Relaxed point defects in In2AlGa7As10 (P1)

Each is one defect in a periodic cell, named by the atoms that it adds and removes. Nearby atoms may have rearranged, and its site needn't be the most stable one. Unless it was free, the lattice is the bulk crystal's, which may come from another functional.

One interstitial H atom (Al3As30Ga21HIn6, charge +1), loosely relaxed in r2SCAN+rVV10:
61
Lattice="9.0574 -0.0035 5.736 -0.0032 9.0609 5.7356 -9.0545 -9.0584 5.7368" pbc="T T T"
Ga 2.697 0.923 2.918
As 1.901 -0.982 4.226
As -1.884 0.939 4.206
As 0.006 4.503 4.301
As -3.56 -2.652 4.39
As 3.595 2.631 4.39
Ga -1.737 -3.593 5.725
In 0.004 -0.009 5.737
Ga 5.437 1.747 5.734
Ga -3.613 1.761 5.716
Al 1.789 3.597 5.725
In 0 9.039 5.74
Ga 3.634 -1.794 5.751
Ga -1.755 5.387 5.767
As -2.587 -5.435 7.098
As -6.427 -3.574 7.071
As 2.62 -3.585 7.072
As -4.516 -0.022 7.15
As -2.622 3.533 7.084
As 6.419 3.542 7.075
As 2.624 5.434 7.084
As 4.539 -0.024 7.179
As 0.997 1.869 7.246
As -8.102 -7.176 7.258
As -0.939 -1.891 7.271
As -0.953 7.148 7.262
Ga -0.878 -6.363 8.602
In -4.541 -4.529 8.589
Ga -8.159 -2.769 8.599
Ga 0.902 -2.778 8.609
Ga -2.758 -0.925 8.584
Ga 6.321 -0.925 8.606
Ga -6.289 0.85 8.582
Ga 2.758 0.864 8.613
Ga 8.148 2.733 8.599
Ga -0.848 2.752 8.558
In 4.529 4.483 8.606
Ga 0.909 6.305 8.59
As -1.896 -8.137 9.949
As -7.168 -0.976 9.944
As -1.814 0.931 9.887
As -0.007 -4.565 10.039
As 1.89 -0.988 9.952
As 0.017 4.521 10.03
As -3.555 -2.65 10.122
As -5.527 2.636 10.089
As 3.569 2.597 10.135
As 5.482 6.331 10.193
Ga -3.447 2.144 11.15
Ga -5.462 -1.886 11.423
Al 1.774 -5.437 11.492
Ga -1.783 -3.664 11.475
Ga 3.635 -1.8 11.455
In 0.018 -0.026 11.502
Al 1.787 3.608 11.47
H -3.821 0.692 12.266
As -0.966 -1.928 12.997
As 0.979 1.874 13.002
As -4.628 -0.28 13.104
In 4.534 4.542 14.3
Ga -2.699 -1.025 14.455

One interstitial H atom (Al3As30Ga21HIn6, charge -1), loosely relaxed in r2SCAN+rVV10:
61
Lattice="9.0574 -0.0035 5.736 -0.0032 9.0609 5.7356 -9.0545 -9.0584 5.7368" pbc="T T T"
In -4.506 -4.518 2.876
Ga 2.767 0.892 2.942
As 1.894 -0.97 4.25
As -1.928 0.974 4.232
As -0.01 4.568 4.324
As -3.58 -2.614 4.396
As 3.568 2.665 4.42
Ga -1.801 -3.626 5.736
In -0.013 0.026 5.735
Ga -5.476 -1.854 5.762
Ga 3.619 -1.781 5.773
Ga -3.658 1.759 5.752
Ga 5.417 1.808 5.754
Al 1.767 3.647 5.752
Ga -1.776 5.468 5.765
As -6.534 -3.734 6.938
As -2.648 -5.475 7.089
As 2.624 -3.569 7.113
As -2.641 3.576 7.07
As 6.427 3.595 7.098
As 2.626 5.505 7.096
As -0.979 -1.871 7.245
As -4.564 -0.037 7.166
As 4.523 0.015 7.193
As -0.944 7.23 7.233
As 0.955 1.909 7.276
As -8.115 -7.191 7.427
In -4.614 -4.51 8.536
Ga -8.125 -2.776 8.536
Ga -0.911 -6.267 8.642
Ga 0.873 -2.699 8.599
Ga -2.773 -0.902 8.609
Ga 6.322 -0.898 8.608
Ga -6.303 0.915 8.636
Ga 2.744 0.911 8.63
Ga -0.92 2.755 8.607
In 4.526 4.543 8.621
Ga 0.875 6.334 8.595
Ga 8.129 2.775 8.664
As -7.172 -0.975 9.926
As -1.945 -8.07 9.955
As -0.074 -4.436 10.031
As 1.894 -0.945 9.964
As -1.878 0.943 9.953
As -0.014 4.542 10.039
As -3.625 -2.638 10.114
As -5.397 2.628 10.112
As 3.555 2.652 10.149
As 5.472 6.435 10.157
H 0.912 -7.091 10.328
Al 1.571 -5.823 11.226
In 0.05 -8.917 11.417
Ga -1.828 -3.574 11.479
Ga -5.457 -1.758 11.465
In 0.013 0.018 11.501
Ga -3.588 1.786 11.475
Al 1.758 3.64 11.493
As -4.542 0.015 12.915
As -0.984 -1.868 13.019
As 0.949 1.924 13.029
Ga -2.777 -0.882 14.368

One interstitial H atom (Al3As30Ga21HIn6, atomic moments summing to 0.5 μB), loosely relaxed in r2SCAN+rVV10:
61
Lattice="9.0574 -0.0035 5.736 -0.0032 9.0609 5.7356 -9.0545 -9.0584 5.7368" pbc="T T T"
Ga 2.672 0.876 2.945
As -1.886 0.952 4.201
As 1.839 -0.983 4.258
As 0.013 4.506 4.293
As -3.544 -2.64 4.385
As 3.603 2.623 4.368
Ga -1.722 -3.581 5.726
Ga -5.408 -1.792 5.723
Ga 3.619 -1.788 5.724
Ga -3.613 1.769 5.718
Ga 5.443 1.751 5.718
Al 1.794 3.572 5.704
In -0.035 -0.014 5.77
Ga -1.753 5.38 5.768
As -2.565 -5.426 7.045
As -6.405 -3.58 7.072
As 2.629 -3.576 7.063
As -2.609 3.532 7.092
As 6.42 3.549 7.067
As 2.606 5.4 7.074
As -4.51 -0.015 7.161
As 4.544 -0.024 7.163
As 1.012 1.864 7.231
As -8.085 -7.172 7.251
As -0.949 -1.891 7.297
As -0.943 7.153 7.252
Ga -0.886 -6.333 8.578
In -4.49 -4.543 8.57
Ga -8.142 -2.762 8.592
Ga 0.913 -2.773 8.608
Ga -2.749 -0.908 8.611
Ga 6.329 -0.916 8.596
Ga -6.276 0.887 8.599
Ga 2.769 0.865 8.605
Ga -0.829 2.741 8.558
Ga 8.158 2.739 8.582
In 4.529 4.5 8.599
Ga 0.913 6.301 8.588
As -1.887 -8.127 9.928
As -7.15 -0.968 9.943
As -1.803 0.955 9.872
As 0.004 -4.561 10.043
As 1.905 -0.984 9.954
As 0.021 4.521 10.024
As -3.569 -2.645 10.128
As 3.571 2.606 10.13
As -5.481 2.668 10.078
As 5.495 6.334 10.194
Ga -3.477 1.996 11.257
Al 1.804 -5.443 11.471
Ga -1.78 -3.649 11.469
Ga -5.475 -1.901 11.454
In -9.047 -0.008 11.463
In 0.009 -0.017 11.479
Al 1.788 3.612 11.47
H -4.002 0.784 12.272
As -0.954 -1.918 12.996
As 0.98 1.872 12.998
As -4.73 -0.433 13.228
In 4.545 4.549 14.3
Ga -2.71 -1.016 14.439
